Relaxed surfaces of Zr2NbGe2 (P4/mbm)

Miller indices refer to the conventional cell with roughly a = 7.0 Å, c = 3.8 Å. A slab's termination, or an adsorbate's site, needn't be the most stable one. Unless it was free, the lattice is the bulk crystal's, which may come from another functional.

A (001) slab (12 Ge, 6 Nb and 12 Zr atoms), relaxed in r2SCAN with the first 14 atoms held:
30
Lattice="6.988 0 0 0 6.988 0 0 0 24.4696" pbc="T T F"
Zr 2.298 1.196 6.332
Zr 5.792 2.298 6.332
Zr 1.196 4.69 6.332
Zr 4.69 5.792 6.332
Ge 4.399 0.905 8.137
Ge 0.905 2.589 8.137
Ge 6.083 4.399 8.137
Ge 2.589 6.083 8.137
Nb 0 0 8.162
Nb 3.494 3.494 8.162
Zr 2.279 1.215 10.038
Zr 5.773 2.279 10.038
Zr 1.215 4.709 10.038
Zr 4.709 5.773 10.038
Ge 4.398 0.904 11.924
Ge 0.904 2.59 11.924
Ge 6.084 4.398 11.924
Ge 2.59 6.084 11.924
Nb 0 0 11.965
Nb 3.494 3.494 11.965
Zr 2.275 1.219 13.829
Zr 5.769 2.275 13.829
Zr 1.219 4.713 13.829
Zr 4.713 5.769 13.829
Nb 0 0 15.48
Nb 3.494 3.494 15.48
Ge 4.397 0.903 15.761
Ge 0.903 2.591 15.761
Ge 6.085 4.397 15.761
Ge 2.591 6.085 15.761

A (001) slab (12 Ge, 6 Nb and 12 Zr atoms), relaxed in r2SCAN with the first 16 atoms held:
30
Lattice="6.988 0 0 0 6.988 0 0 0 24.4696" pbc="T T F"
Ge 4.397 0.903 6.214
Ge 0.903 2.591 6.214
Ge 6.085 4.397 6.214
Ge 2.591 6.085 6.214
Nb 0 0 6.484
Nb 3.494 3.494 6.484
Zr 2.275 1.219 8.142
Zr 5.769 2.275 8.142
Zr 1.219 4.713 8.142
Zr 4.713 5.769 8.142
Nb 0 0 10.038
Ge 4.398 0.904 10.038
Ge 0.904 2.59 10.038
Nb 3.494 3.494 10.038
Ge 6.084 4.398 10.038
Ge 2.59 6.084 10.038
Zr 2.279 1.215 11.932
Zr 5.773 2.279 11.932
Zr 1.215 4.709 11.932
Zr 4.709 5.773 11.932
Nb 0 0 13.808
Ge 4.399 0.905 13.832
Ge 0.905 2.589 13.832
Nb 3.494 3.494 13.808
Ge 6.083 4.399 13.832
Ge 2.589 6.083 13.832
Zr 2.298 1.196 15.638
Zr 5.792 2.298 15.638
Zr 1.196 4.69 15.638
Zr 4.69 5.792 15.638

A (001) slab with OH added as an adsorbate (12 Ge, 1 H, 6 Nb, 1 O and 12 Zr atoms), relaxed in r2SCAN with the first 16 atoms held:
32
Lattice="6.988 0 0 0 6.988 0 0 0 24.4696" pbc="T T F"
Ge 4.397 0.903 6.214
Ge 0.903 2.591 6.214
Ge 6.085 4.397 6.214
Ge 2.591 6.085 6.214
Nb 0 0 6.484
Nb 3.494 3.494 6.484
Zr 2.275 1.219 8.142
Zr 5.769 2.275 8.142
Zr 1.219 4.713 8.142
Zr 4.713 5.769 8.142
Nb 0 0 10.038
Ge 4.398 0.904 10.038
Ge 0.904 2.59 10.038
Nb 3.494 3.494 10.038
Ge 6.084 4.398 10.038
Ge 2.59 6.084 10.038
Zr 2.293 1.228 11.933
Zr 5.77 2.276 11.95
Zr 1.201 4.695 11.914
Zr 4.722 5.787 11.933
Ge 2.58 6.075 13.736
Nb 0.006 0.018 13.831
Ge 0.927 2.606 13.835
Nb 3.512 3.5 13.831
Ge 6.1 4.421 13.835
Ge 4.391 0.897 13.908
Zr 5.843 2.35 15.638
Zr 1.239 4.735 15.644
Zr 2.17 1.054 15.658
Zr 4.548 5.664 15.658
O 2.652 6.146 16.896
H 2.645 6.14 17.859
